Relaxed point defects in YAl2N3 (Cmc21)

Each is one defect in a periodic cell, named by the atoms that it adds and removes. Nearby atoms may have rearranged, and its site needn't be the most stable one. Unless it was free, the lattice is the bulk crystal's, which may come from another functional.

One interstitial F atom (Al24FN36Y12, charge +1), loosely relaxed in r2SCAN:
73
Lattice="10.1261 0 0 0 0 10.2523 5.0631 -8.6059 5.1262" pbc="T T T"
N 3.113 -0.752 0.556
N 7.05 -0.781 0.574
Al 8.332 -3.871 2.429
Al 11.943 -3.772 2.435
Al 6.829 -1.04 2.409
Al 3.318 -0.925 2.419
Y 5.096 -3.975 2.544
Y 10.015 -1.206 2.592
N 10.148 -4.472 2.704
N 5.066 -1.676 2.674
N 7.028 -5.007 3.113
N 3.128 -4.923 3.136
N 1.988 -2.028 3.123
N 8.066 -2.185 3.165
Al 11.939 -7.658 4.99
Al 8.396 -7.638 4.983
Y 5.138 -7.547 5.003
Al 3.344 -4.754 4.985
Al 6.857 -4.784 4.98
Al 1.815 -1.914 4.986
Al 8.338 -1.942 5.012
Y 10.155 -4.558 5.135
Y 5.096 -1.728 5.095
N 10.176 -6.905 5.283
N 5.103 -4.049 5.277
N 10.141 -1.316 5.298
N 7.053 -6.525 5.68
N 13.319 -6.533 5.661
N 8.161 -3.674 5.713
N 12.149 -3.654 5.694
N 3.13 -0.777 5.676
N 7.067 -0.774 5.72
Al 7.194 -6.603 7.507
Al 13.299 -6.547 7.477
Al 3.312 -0.922 7.548
Al 8.373 -3.805 7.569
Al 11.935 -3.767 7.554
Al 6.857 -0.929 7.576
Y 10.273 -6.818 7.704
Y 5.114 -3.892 7.681
Y 10.135 -1.173 7.665
N 10.163 -4.497 7.841
N 5.084 -1.618 7.843
F 5.77 -7.598 7.9
N 8.393 -7.775 8.237
N 3.135 -4.908 8.247
N 7.046 -4.942 8.245
N 12.16 -7.898 8.334
N 2.001 -2.053 8.262
N 8.153 -2.084 8.266
N 13.669 -8.05 8.395
Al 8.394 -7.642 10.123
Al 3.318 -4.765 10.135
Al 6.841 -4.811 10.117
Al 1.8 -1.895 10.132
Al 8.354 -1.93 10.121
Al 11.908 -7.634 10.24
Y 4.963 -7.579 10.255
Y 10.159 -4.591 10.288
Y 5.062 -1.741 10.254
N 10.157 -6.916 10.447
N 5.086 -4.061 10.376
N 10.133 -1.217 10.414
N 7.005 -6.564 10.753
N 8.16 -3.674 10.815
N 12.135 -3.628 10.817
N 13.207 -6.475 10.856
Al 6.853 -6.716 12.622
Al 13.421 -6.657 12.697
Y 10.152 -6.809 12.847
N 5.066 -7.439 12.915
N 8.186 -7.794 13.37
N 12.118 -7.798 13.39

One interstitial F atom (Al24FN36Y12, charge +3, atomic moments summing to 1.4 μB), loosely relaxed in r2SCAN:
73
Lattice="10.1261 0 0 0 0 10.2523 5.0631 -8.6059 5.1262" pbc="T T T"
N 3.102 -0.771 0.569
N 7.053 -0.788 0.573
Al 6.826 -1.193 2.349
Al 8.374 -3.874 2.429
Al 11.934 -3.818 2.429
Al 3.3 -0.941 2.419
Y 5.089 -3.971 2.548
Y 10.119 -1.188 2.567
N 10.157 -4.531 2.706
N 5.07 -1.637 2.712
N 7.032 -4.968 3.124
N 3.141 -4.933 3.137
N 8.162 -2.151 3.139
N 1.982 -2.066 3.119
Y 5.178 -7.507 4.927
Al 8.38 -7.657 5.001
Al 11.944 -7.681 4.969
Al 6.865 -4.762 4.991
Al 3.347 -4.742 4.98
Al 1.808 -1.929 4.989
Al 8.374 -1.943 5.003
Y 10.156 -4.624 5.139
Y 5.083 -1.719 5.13
N 10.152 -1.234 5.241
N 10.18 -6.968 5.291
N 5.1 -4.044 5.29
N 13.332 -6.559 5.648
N 7.06 -6.512 5.684
N 8.194 -3.663 5.705
N 12.128 -3.67 5.695
N 3.102 -0.779 5.681
N 7.085 -0.791 5.703
Al 13.38 -6.455 7.416
Al 7.126 -6.567 7.507
Al 3.287 -0.928 7.55
Al 8.391 -3.81 7.565
Al 11.92 -3.794 7.555
Y 10.148 -1.168 7.639
Al 6.878 -0.945 7.573
Y 10.199 -6.879 7.698
Y 5.134 -3.867 7.683
N 10.164 -4.575 7.836
N 5.086 -1.591 7.824
F 5.554 -7.399 7.876
N 8.278 -7.784 8.238
N 3.155 -4.914 8.261
N 7.046 -4.913 8.253
N 1.99 -2.08 8.26
N 8.187 -2.082 8.262
N 12.186 -7.956 8.354
N 13.478 -8.049 8.447
Al 8.374 -7.658 10.126
Al 6.86 -4.766 10.124
Al 3.323 -4.746 10.147
Al 1.792 -1.907 10.129
Al 8.384 -1.917 10.12
Y 5.045 -1.721 10.219
Y 10.154 -4.637 10.281
Al 11.892 -7.636 10.401
Y 5.057 -7.518 10.363
N 10.16 -6.985 10.417
N 5.088 -4.044 10.387
N 10.146 -1.161 10.419
N 7.053 -6.52 10.774
N 13.231 -6.476 10.832
N 8.192 -3.651 10.82
N 12.108 -3.644 10.812
Al 6.882 -6.675 12.636
Al 13.429 -6.651 12.691
N 5.084 -7.414 12.854
Y 10.117 -6.85 12.883
N 8.144 -7.811 13.396
N 12.13 -7.803 13.362

One interstitial F atom (Al24FN36Y12, atomic moments summing to 0.8 μB), loosely relaxed in r2SCAN:
73
Lattice="10.1261 0 0 0 0 10.2523 5.0631 -8.6059 5.1262" pbc="T T T"
N 3.038 -0.77 0.563
N 7.065 -0.769 0.564
Al 8.324 -3.835 2.443
Al 11.898 -3.836 2.441
Al 3.245 -0.904 2.428
Al 6.853 -0.902 2.426
Y 5.043 -3.873 2.628
Y 10.112 -1.242 2.556
N 10.11 -4.512 2.731
N 5.05 -1.506 2.66
N 3.097 -4.954 3.102
N 6.994 -4.95 3.101
N 2.005 -2.1 3.148
N 8.094 -2.099 3.147
Al 8.326 -7.649 4.978
Al 11.904 -7.648 4.979
Al 3.311 -4.765 4.974
Al 6.783 -4.761 4.975
N 5.046 -3.867 5.032
Al 1.768 -1.951 5.017
Al 8.33 -1.948 5.016
Y 5.05 -1.645 5.113
Y 5.052 -7.516 5.152
Y 10.111 -4.646 5.155
N 10.114 -6.998 5.26
N 10.112 -1.332 5.314
N 7.053 -6.521 5.657
N 13.18 -6.524 5.66
N 8.123 -3.682 5.7
N 12.098 -3.685 5.697
N 3.031 -0.754 5.686
N 7.065 -0.755 5.685
F 5.06 -5.655 6.716
Al 6.723 -6.66 7.541
Al 13.497 -6.663 7.544
Al 3.262 -0.918 7.549
Al 6.838 -0.917 7.547
Al 8.325 -3.839 7.562
Al 11.902 -3.841 7.56
Y 10.111 -6.895 7.692
Y 10.113 -1.152 7.728
N 10.113 -4.545 7.819
Y 5.048 -3.845 7.828
N 5.05 -1.529 7.823
N 5.049 -7.66 7.956
N 8.098 -7.773 8.256
N 12.119 -7.77 8.255
N 3.073 -4.947 8.306
N 7.028 -4.945 8.31
N 1.988 -2.099 8.25
N 8.111 -2.099 8.252
Al 8.302 -7.621 10.127
Al 11.926 -7.622 10.125
Al 1.767 -1.934 10.118
Al 8.335 -1.931 10.118
Al 3.293 -4.771 10.162
Al 6.805 -4.767 10.166
Y 10.113 -4.631 10.238
Y 5.053 -7.615 10.254
Y 5.052 -1.652 10.3
N 10.113 -6.966 10.392
N 5.049 -3.975 10.37
N 10.114 -1.259 10.362
N 6.972 -6.514 10.82
N 13.26 -6.518 10.82
N 8.159 -3.659 10.83
N 12.066 -3.663 10.829
Al 6.792 -6.686 12.69
Al 13.432 -6.687 12.689
Y 10.114 -6.86 12.826
N 5.05 -7.446 12.989
N 8.13 -7.8 13.364
N 12.095 -7.8 13.366

One interstitial F atom (Al24FN36Y12, charge +2, atomic moments summing to 0.7 μB), loosely relaxed in r2SCAN:
73
Lattice="10.1261 0 0 0 0 10.2523 5.0631 -8.6059 5.1262" pbc="T T T"
N 3.12 -0.764 0.558
N 7.033 -0.781 0.585
Al 8.352 -3.865 2.43
Al 11.936 -3.787 2.428
Al 6.808 -1.121 2.398
Al 3.318 -0.938 2.416
Y 5.096 -3.999 2.545
Y 10.072 -1.195 2.603
N 10.152 -4.49 2.698
N 5.06 -1.696 2.69
N 7.043 -4.996 3.125
N 3.122 -4.933 3.13
N 1.979 -2.04 3.123
N 8.115 -2.161 3.154
Al 11.932 -7.668 4.978
Al 8.393 -7.647 4.993
Y 5.149 -7.515 4.951
Al 3.338 -4.752 4.978
Al 6.859 -4.785 4.989
Al 1.813 -1.915 4.992
Al 8.35 -1.945 5.01
Y 10.149 -4.564 5.119
Y 5.084 -1.752 5.106
N 10.177 -6.91 5.282
N 5.097 -4.069 5.281
N 10.145 -1.278 5.278
N 7.044 -6.534 5.691
N 13.317 -6.545 5.656
N 8.165 -3.67 5.714
N 12.142 -3.655 5.694
N 3.126 -0.778 5.676
N 7.065 -0.791 5.71
Al 7.175 -6.607 7.516
Al 13.269 -6.468 7.45
Al 3.302 -0.923 7.55
Al 8.374 -3.807 7.57
Al 11.921 -3.753 7.554
Al 6.86 -0.943 7.574
Y 10.233 -6.816 7.683
Y 5.128 -3.891 7.683
Y 10.125 -1.164 7.651
N 10.16 -4.512 7.834
N 5.081 -1.62 7.832
F 5.732 -7.578 7.967
N 8.378 -7.786 8.231
N 7.05 -4.944 8.249
N 12.199 -7.913 8.303
N 3.13 -4.877 8.254
N 8.16 -2.085 8.274
N 1.977 -2.042 8.263
N 13.58 -7.985 8.435
Al 8.406 -7.653 10.115
Al 3.318 -4.758 10.138
Al 6.857 -4.797 10.118
Al 1.792 -1.89 10.136
Al 8.359 -1.919 10.133
Y 5.051 -1.76 10.234
Al 11.902 -7.652 10.299
Y 5.038 -7.547 10.315
Y 10.153 -4.606 10.279
N 10.176 -6.942 10.425
N 5.09 -4.08 10.382
N 10.13 -1.176 10.428
N 7.048 -6.549 10.764
N 13.223 -6.489 10.825
N 8.17 -3.661 10.821
N 12.123 -3.631 10.812
Al 6.882 -6.7 12.628
Al 13.418 -6.659 12.681
N 5.076 -7.417 12.871
Y 10.141 -6.814 12.862
N 8.18 -7.8 13.383
N 12.124 -7.806 13.376

One interstitial F atom (Al64FN96Y32, charge -1), relaxed in r2SCAN:
193
Lattice="-10.1261 0 -10.2523 10.1261 0 -10.2523 -10.1261 -11.4745 0" pbc="T T T"
N -8.183 -9.412 -19.933
Al -8.368 -9.574 -18.067
Al -6.871 -6.704 -18.087
Al -1.783 -3.836 -18.078
Y -5.072 -4.042 -17.872
Y -0.037 -1.122 -17.914
N -10.148 -10.269 -17.78
N -5.084 -7.392 -17.799
N -7.047 -10.694 -17.363
N -8.175 -7.84 -17.375
N -7.085 -4.977 -17.407
N -3.054 -4.998 -17.396
N -2.001 -2.105 -17.366
Al -13.448 -10.57 -15.496
Al -6.854 -10.529 -15.497
Al -8.374 -7.683 -15.507
Al -6.915 -4.813 -15.533
Al -3.286 -4.833 -15.531
Al -1.822 -1.941 -15.492
Al 1.75 -1.927 -15.492
Y -10.145 -10.369 -15.361
Y -5.091 -7.44 -15.376
Y -0.02 -4.636 -15.366
N -5.065 -4.231 -15.385
Y -5.137 -1.841 -15.327
N -5.085 -9.793 -15.228
N -10.159 -7.02 -15.233
N -0.035 -1.225 -15.218
N -8.365 -3.74 -14.932
N -12.127 -9.429 -14.812
N -8.175 -9.412 -14.804
N -3.095 -6.553 -14.8
N -7.083 -6.54 -14.801
N -1.992 -3.683 -14.806
N 1.948 -3.665 -14.803
N -3.153 -0.829 -14.787
N 3.073 -0.795 -14.8
F -6.46 -2.861 -13.805
Al -8.377 -3.811 -13.011
Al -11.906 -9.55 -12.945
Al -8.36 -9.567 -12.937
Al -1.805 -9.575 -12.939
Al -6.874 -6.688 -12.937
Al -3.296 -6.698 -12.938
Al -1.784 -3.835 -12.941
Al 1.762 -3.834 -12.934
Al -6.87 -1.027 -12.949
Al 3.27 -0.959 -12.93
Al -3.286 -0.937 -12.894
Y -15.216 -9.821 -12.802
Y -5.084 -9.699 -12.81
Y -10.125 -6.853 -12.815
Y -0.035 -6.869 -12.806
Y -0.013 -1.118 -12.801
N -10.132 -10.268 -12.67
N -5.086 -7.369 -12.656
N -10.174 -4.547 -12.673
N -0.008 -4.544 -12.666
Y -5.073 -4.002 -12.677
N 5.033 -1.68 -12.651
N -5.022 -1.479 -12.452
N -12.088 -7.813 -12.258
N -17.214 -10.719 -12.25
N -13.187 -10.671 -12.231
N -7.037 -10.694 -12.244
N -3.133 -10.698 -12.243
N -8.168 -7.838 -12.236
N -2.002 -7.847 -12.236
N -7.099 -4.969 -12.232
N -3.063 -4.981 -12.227
N 3.079 -4.971 -12.244
N -8.273 -2.08 -12.226
N -1.964 -2.097 -12.244
N 1.95 -2.093 -12.242
Al -17.004 -10.553 -10.388
Al -13.419 -10.539 -10.373
Al -6.858 -10.54 -10.373
Al -3.322 -10.549 -10.372
Al -11.915 -7.667 -10.389
Al -8.372 -7.67 -10.373
Al -1.808 -7.689 -10.372
Al 1.75 -7.682 -10.387
Al -13.439 -4.814 -10.374
Al -6.89 -4.807 -10.374
Al -3.289 -4.818 -10.368
Al 3.264 -4.813 -10.371
Al -8.401 -1.924 -10.369
Al -1.794 -1.932 -10.376
Al 1.754 -1.938 -10.371
Y -15.213 -7.532 -10.262
Y -10.136 -4.627 -10.275
Y -10.152 -10.379 -10.25
Y -0.021 -10.385 -10.244
Y -5.092 -7.495 -10.235
Y -0.031 -4.653 -10.24
Y 5.027 -1.806 -10.219
Y -5.084 -1.732 -10.196
N -15.213 -9.859 -10.102
N -5.088 -9.814 -10.094
N -10.144 -6.953 -10.099
N -0.029 -6.981 -10.103
N -5.085 -4.116 -10.135
N 5.039 -4.116 -10.096
N -10.179 -1.219 -10.059
N -0.018 -1.225 -10.099
N -12.109 -9.398 -9.68
N -8.188 -9.411 -9.691
N -1.994 -9.427 -9.677
N -13.248 -6.559 -9.702
N 3.072 -6.558 -9.701
N -7.059 -6.539 -9.668
N -3.114 -6.549 -9.665
N -12.11 -3.682 -9.693
N -8.18 -3.659 -9.667
N -1.996 -3.666 -9.679
N 1.933 -3.681 -9.693
N -7.085 -0.798 -9.663
N -3.088 -0.791 -9.658
N 3.076 -0.804 -9.681
N 6.978 -0.813 -9.671
Al -11.923 -9.569 -7.815
Al -8.376 -9.558 -7.824
Al -1.805 -9.583 -7.809
Al -13.421 -6.715 -7.835
Al -6.869 -6.695 -7.802
Al -3.316 -6.704 -7.799
Al -8.373 -3.819 -7.807
Al -1.814 -3.834 -7.819
Al 1.729 -3.835 -7.816
Al -6.875 -0.955 -7.803
Al -3.31 -0.958 -7.799
Al 3.253 -0.961 -7.805
Al 6.794 -0.981 -7.797
Y -15.212 -9.718 -7.671
Y -5.079 -9.723 -7.672
Y -0.025 -6.893 -7.694
Y -10.161 -6.84 -7.683
Y -5.094 -3.996 -7.686
Y -0.051 -1.113 -7.682
N -0.049 -4.568 -7.569
N -10.148 -10.273 -7.544
N -5.094 -7.4 -7.522
N -10.135 -4.523 -7.528
N -5.092 -1.666 -7.525
N 5.02 -1.693 -7.509
N -13.246 -10.695 -7.113
N -7.049 -10.679 -7.142
N -3.119 -10.717 -7.112
N -12.114 -7.842 -7.12
N -8.199 -7.819 -7.125
N -2.003 -7.844 -7.12
N -7.054 -4.954 -7.116
N -3.13 -4.962 -7.114
N -8.188 -2.085 -7.104
N -2.007 -2.105 -7.109
N 1.908 -2.082 -7.146
Al -6.878 -10.526 -5.268
Al -11.921 -7.681 -5.254
Al -8.38 -7.659 -5.255
Al -1.81 -7.696 -5.253
Al 1.7 -1.941 -5.273
Al -13.442 -10.527 -5.246
Al -6.867 -4.802 -5.248
Al -3.339 -4.8 -5.246
Y -0.14 -4.699 -5.152
Al -1.827 -1.923 -5.244
Y -10.14 -10.37 -5.124
Y -5.091 -7.526 -5.084
Y -5.096 -1.78 -5.109
N -5.091 -9.839 -4.981
N -10.153 -6.958 -4.975
N -5.102 -4.099 -4.972
N -0.064 -1.201 -4.985
N -12.109 -9.415 -4.554
N -8.184 -9.385 -4.563
N -7.058 -6.536 -4.556
N -3.114 -6.54 -4.56
N -3.148 -0.791 -4.55
N 3.013 -0.756 -4.59
N -2.051 -3.648 -4.539
Al -8.375 -9.571 -2.695
Al -6.865 -6.711 -2.687
Al -3.305 -6.708 -2.688
Al -1.818 -3.83 -2.679
Al -3.328 -0.962 -2.679
Y -0.051 -1.111 -2.568
Y -5.089 -3.994 -2.545
N -10.157 -10.264 -2.409
N -5.084 -7.448 -2.426
N -8.194 -7.83 -1.999
N -3.136 -4.971 -1.992
N -2.01 -2.092 -1.981
Al -1.816 -1.934 -0.114

One interstitial Na atom (Al24N36NaY12, charge +1), loosely relaxed in r2SCAN:
73
Lattice="10.1261 0 0 0 0 10.2523 5.0631 -8.6059 5.1262" pbc="T T T"
N 7.017 -0.8 0.558
N 3.077 -0.744 0.595
Al 8.306 -3.803 2.412
Al 11.933 -3.841 2.415
Al 6.824 -0.902 2.425
Al 3.245 -0.974 2.456
Y 5.072 -3.929 2.564
Y 10.135 -1.171 2.592
N 5.045 -1.589 2.727
N 3.128 -4.959 3.114
N 8.123 -2.067 3.132
N 7.017 -4.935 3.157
N 1.98 -2.139 3.156
Al 11.958 -7.7 4.956
Al 8.38 -7.613 5.012
Al 3.346 -4.792 4.972
Al 6.808 -4.776 5.022
Y 10.008 -4.502 5.017
Al 1.781 -1.971 5.022
Al 8.306 -1.908 5.003
Y 5.135 -7.571 5.106
Y 5.045 -1.714 5.141
N 10.169 -6.887 5.278
N 5.061 -4.03 5.28
N 10.115 -1.3 5.285
N 13.347 -6.581 5.666
N 7.041 -6.512 5.728
N 12.078 -3.723 5.725
N 8.099 -3.631 5.728
N 3.054 -0.812 5.739
N 7.021 -0.754 5.68
Na 11.631 -5.773 6.654
Al 6.795 -6.707 7.589
Al 13.544 -6.746 7.608
Al 8.344 -3.824 7.589
Al 11.937 -3.695 7.643
Al 3.29 -0.908 7.59
Al 6.838 -0.938 7.552
Y 5.103 -3.931 7.697
Y 10.096 -1.145 7.7
N 5.06 -1.614 7.846
N 5.085 -7.467 7.897
Y 9.893 -6.933 7.882
N 10.135 -4.5 7.895
N 12.047 -7.736 8.204
N 3.132 -4.939 8.216
N 8.019 -7.892 8.349
N 7.037 -4.981 8.273
N 8.129 -2.085 8.264
N 1.977 -2.008 8.302
Al 11.901 -7.631 10.097
Al 3.315 -4.79 10.104
Al 6.822 -4.797 10.135
Al 8.327 -1.936 10.13
Al 8.277 -7.686 10.203
Al 1.778 -1.906 10.16
Y 5.083 -7.56 10.301
Y 10.119 -4.592 10.285
Y 5.044 -1.738 10.26
N 10.082 -6.966 10.371
N 5.067 -4.05 10.399
N 10.113 -1.269 10.431
N 13.241 -6.53 10.794
N 8.132 -3.664 10.817
N 12.123 -3.658 10.803
N 6.999 -6.519 10.855
Al 6.838 -6.671 12.711
Al 13.44 -6.693 12.675
Y 10.15 -6.838 12.831
N 10.116 -4.495 12.916
N 5.076 -7.437 12.96
N 8.185 -7.774 13.398
N 12.115 -7.814 13.36

One interstitial Be atom (Al24BeN36Y12, charge +2), loosely relaxed in r2SCAN:
73
Lattice="10.1261 0 0 0 0 10.2523 5.0631 -8.6059 5.1262" pbc="T T T"
N 3.098 -0.784 0.58
N 7.045 -0.715 0.568
Y 5.162 -3.962 2.444
Al 8.326 -3.804 2.443
Al 11.929 -3.823 2.352
Al 3.311 -0.965 2.443
Al 6.841 -0.953 2.422
Y 10.165 -1.207 2.59
N 10.136 -4.474 2.67
N 5.084 -1.678 2.668
N 3.158 -4.939 2.986
N 7.055 -4.963 3.141
N 8.156 -2.072 3.147
N 2.035 -2.153 3.173
Al 3.435 -4.698 4.755
Al 8.336 -7.644 5.008
Al 11.873 -7.607 5.003
Al 6.833 -4.805 4.991
Al 1.823 -1.979 5.042
Al 8.344 -1.937 5.017
Y 5.039 -7.528 5.145
Y 10.069 -4.56 5.091
Y 5.11 -1.723 5.085
N 5.094 -4.036 5.221
N 10.116 -6.869 5.297
N 10.164 -1.352 5.318
N 6.971 -6.556 5.688
N 8.128 -3.672 5.71
N 3.109 -0.812 5.69
N 7.068 -0.773 5.718
N 13.197 -6.407 5.765
N 12.181 -3.807 5.799
Be 12.645 -5.168 6.589
Al 6.836 -6.714 7.562
Al 8.308 -3.799 7.575
Al 3.303 -0.91 7.554
Al 6.835 -0.923 7.576
Al 13.471 -6.872 7.706
Y 10.093 -6.823 7.735
Y 5.072 -3.928 7.684
Y 10.065 -1.101 7.728
Al 11.762 -3.665 7.773
N 5.063 -1.631 7.834
N 5.079 -7.479 7.879
N 10.083 -4.456 7.906
N 2.979 -5.005 8.142
N 6.999 -4.963 8.226
N 8.161 -7.833 8.268
N 12.042 -7.846 8.271
N 8.114 -2.075 8.284
N 1.956 -1.977 8.276
Al 8.355 -7.666 10.137
Al 11.898 -7.663 10.136
Al 3.266 -4.818 10.076
Al 6.801 -4.802 10.083
Al 1.768 -1.887 10.141
Al 8.315 -1.905 10.143
Y 5.07 -1.721 10.234
Y 5.127 -7.593 10.29
Y 10.026 -4.621 10.313
N 5.012 -4.072 10.276
N 10.129 -6.947 10.426
N 10.11 -1.228 10.433
N 13.277 -6.557 10.74
N 12.059 -3.677 10.721
N 7.03 -6.524 10.817
N 8.052 -3.632 10.843
Al 13.441 -6.702 12.622
Al 6.86 -6.689 12.697
Y 10.128 -6.822 12.833
N 5.074 -7.405 12.957
N 8.191 -7.797 13.389
N 12.117 -7.774 13.396

One interstitial Be atom (Al24BeN36Y12), loosely relaxed in r2SCAN:
73
Lattice="10.1261 0 0 0 0 10.2523 5.0631 -8.6059 5.1262" pbc="T T T"
N 3.072 -0.791 0.575
N 7.083 -0.71 0.586
Al 11.949 -3.831 2.386
Al 3.316 -0.906 2.436
Al 6.849 -0.936 2.432
Y 5.15 -3.902 2.454
Al 8.329 -3.827 2.466
Y 10.159 -1.251 2.592
N 10.144 -4.449 2.696
N 5.085 -1.629 2.673
N 3.195 -4.932 3.026
N 7.026 -4.973 3.132
N 2.051 -2.125 3.15
N 8.129 -2.095 3.153
Al 3.482 -4.715 4.825
Al 8.323 -7.663 4.989
Al 11.893 -7.607 4.99
Al 6.836 -4.802 4.994
Al 1.846 -1.996 5.02
Al 8.345 -1.976 5.014
Y 5.065 -7.59 5.14
Y 5.104 -1.683 5.098
N 10.093 -7.018 5.188
Y 10.141 -4.602 5.229
N 5.129 -3.983 5.232
N 10.167 -1.39 5.298
N 6.968 -6.555 5.675
N 13.282 -6.437 5.696
N 8.126 -3.688 5.733
N 3.09 -0.775 5.663
N 7.089 -0.774 5.709
N 12.255 -3.756 5.776
Be 12.345 -5.328 6.517
Al 6.839 -6.698 7.55
Al 3.283 -0.893 7.528
Al 8.251 -3.765 7.603
Al 6.819 -0.886 7.559
Al 13.498 -6.849 7.662
Y 10.24 -6.705 7.745
Y 4.989 -3.902 7.657
Al 11.773 -3.714 7.729
Y 10.07 -1.22 7.736
N 5.047 -1.584 7.802
N 5.093 -7.523 7.853
N 10.021 -4.244 8.035
N 2.985 -5.03 8.144
N 8.19 -7.771 8.232
N 6.928 -4.939 8.214
N 12.101 -7.847 8.292
N 2.008 -2.019 8.275
N 8.043 -2.044 8.3
Al 8.367 -7.634 10.096
Al 3.276 -4.823 10.072
Al 6.764 -4.787 10.075
Al 1.79 -1.938 10.136
Al 8.307 -1.931 10.148
Al 11.922 -7.65 10.153
Y 5.075 -1.656 10.224
Y 5.118 -7.655 10.295
Y 10.044 -4.604 10.344
N 5.002 -4.013 10.297
N 10.145 -6.952 10.428
N 10.118 -1.298 10.414
N 13.313 -6.557 10.761
N 7 -6.522 10.792
N 12.087 -3.697 10.764
N 8.034 -3.65 10.859
Al 13.463 -6.697 12.64
Al 6.822 -6.699 12.675
N 5.068 -7.48 12.946
Y 10.107 -6.803 12.911
N 8.129 -7.801 13.369
N 12.114 -7.753 13.375

One interstitial Cu atom (Al24CuN36Y12, charge +1), loosely relaxed in r2SCAN:
73
Lattice="10.1261 0 0 0 0 10.2523 5.0631 -8.6059 5.1262" pbc="T T T"
N 3.1 -0.752 0.575
N 7.019 -0.821 0.566
Al 8.296 -3.811 2.382
Al 11.98 -3.824 2.402
Al 3.298 -0.949 2.442
Al 6.812 -0.929 2.433
Y 5.111 -3.963 2.528
Y 10.135 -1.223 2.572
N 5.06 -1.658 2.703
N 3.157 -4.978 3.086
N 8.111 -2.098 3.143
N 7.059 -4.975 3.152
N 2.018 -2.118 3.157
Al 11.967 -7.765 4.934
Al 3.411 -4.79 4.92
Y 9.929 -4.249 4.941
Al 8.375 -7.61 5.013
Al 6.801 -4.803 5.013
Al 1.818 -1.968 5.014
Al 8.251 -1.889 5.008
Y 5.136 -7.617 5.128
Y 5.059 -1.743 5.114
N 10.159 -6.837 5.246
N 5.073 -4.046 5.251
N 10.11 -1.415 5.275
N 13.352 -6.598 5.665
N 7.015 -6.535 5.711
N 12.111 -3.755 5.697
N 3.08 -0.8 5.714
N 7 -0.738 5.687
N 8.005 -3.601 5.759
Cu 11.622 -5.717 5.965
Al 6.822 -0.943 7.547
Al 13.466 -6.75 7.598
Al 6.819 -6.731 7.581
Al 8.305 -3.814 7.6
Al 11.927 -3.804 7.618
Al 3.314 -0.929 7.577
Y 5.09 -3.962 7.677
Y 10.12 -1.228 7.725
Y 10.035 -6.78 7.815
N 5.069 -1.652 7.835
N 5.075 -7.509 7.872
N 10.115 -4.401 7.913
N 12.049 -7.795 8.243
N 3.133 -4.98 8.232
N 8.141 -7.842 8.295
N 7.021 -4.998 8.262
N 2.02 -2.074 8.269
N 8.108 -2.076 8.269
Al 11.895 -7.619 10.119
Al 3.336 -4.823 10.108
Al 6.815 -4.833 10.115
Al 8.32 -1.957 10.119
Al 1.819 -1.932 10.128
Al 8.337 -7.657 10.162
Y 5.043 -1.786 10.242
Y 5.088 -7.621 10.283
Y 10.136 -4.54 10.302
N 10.114 -6.894 10.403
N 5.076 -4.079 10.387
N 10.13 -1.332 10.412
N 6.993 -6.557 10.834
N 13.283 -6.562 10.795
N 8.103 -3.679 10.803
N 12.175 -3.664 10.803
Al 6.853 -6.718 12.701
Al 13.463 -6.727 12.668
Y 10.156 -6.769 12.871
N 10.135 -4.415 12.873
N 5.091 -7.495 12.969
N 8.22 -7.794 13.394
N 12.105 -7.817 13.351

One interstitial Cu atom (Al24CuN36Y12, charge +3), loosely relaxed in r2SCAN:
73
Lattice="10.1261 0 0 0 0 10.2523 5.0631 -8.6059 5.1262" pbc="T T T"
N 3.139 -0.764 0.603
N 7.001 -0.811 0.555
Al 8.325 -3.789 2.341
Al 11.913 -3.835 2.352
Al 6.836 -0.973 2.428
Al 3.254 -1.044 2.462
Y 5.091 -4.031 2.554
Y 10.141 -1.071 2.586
N 5.055 -1.68 2.731
N 3.072 -4.954 3.102
N 7.09 -4.925 3.149
N 8.193 -2.081 3.122
N 1.933 -2.167 3.174
Y 9.942 -4.397 4.795
Al 3.303 -4.729 4.927
Al 11.869 -7.726 4.965
Al 8.356 -7.636 5.025
Al 6.827 -4.795 4.995
Al 1.742 -1.901 5.027
Al 8.315 -1.87 5.002
Y 5.021 -7.428 5.152
Y 5.063 -1.793 5.151
N 10.194 -6.8 5.335
N 5.046 -4.14 5.269
N 10.11 -1.205 5.284
N 7.011 -6.543 5.693
N 13.064 -6.454 5.747
N 12.052 -3.713 5.73
N 8.096 -3.622 5.691
N 6.998 -0.782 5.704
N 3.088 -0.852 5.751
Cu 11.504 -5.577 6.462
Al 8.388 -3.839 7.511
Al 6.816 -6.724 7.562
Al 6.858 -0.998 7.57
Al 3.335 -0.937 7.607
Al 13.41 -6.71 7.662
N 10.243 -4.628 7.721
Y 5.143 -4.039 7.699
Al 11.976 -3.644 7.666
Y 10.116 -1.008 7.715
N 5.027 -7.332 7.826
Y 9.927 -7.054 7.887
N 5.085 -1.715 7.856
N 12.058 -7.833 8.249
N 3.093 -4.917 8.227
N 8.228 -2.109 8.238
N 7.974 -7.961 8.342
N 7.145 -5.013 8.261
N 1.949 -1.961 8.301
Al 11.891 -7.679 10.112
Al 3.283 -4.79 10.115
Al 6.88 -4.825 10.117
Al 8.36 -1.903 10.111
Al 8.274 -7.726 10.189
Al 1.768 -1.842 10.158
Y 5.076 -7.453 10.282
N 10.076 -6.996 10.332
Y 10.125 -4.627 10.256
Y 5.05 -1.841 10.26
N 5.081 -4.164 10.367
N 10.117 -1.128 10.43
N 13.179 -6.523 10.805
N 8.159 -3.642 10.762
N 12.107 -3.616 10.756
N 7.042 -6.535 10.869
Y 10.183 -6.863 12.72
Al 6.888 -6.665 12.73
Al 13.407 -6.686 12.674
N 10.12 -4.551 12.767
N 5.077 -7.31 12.991
N 12.123 -7.854 13.389
N 8.259 -7.783 13.411
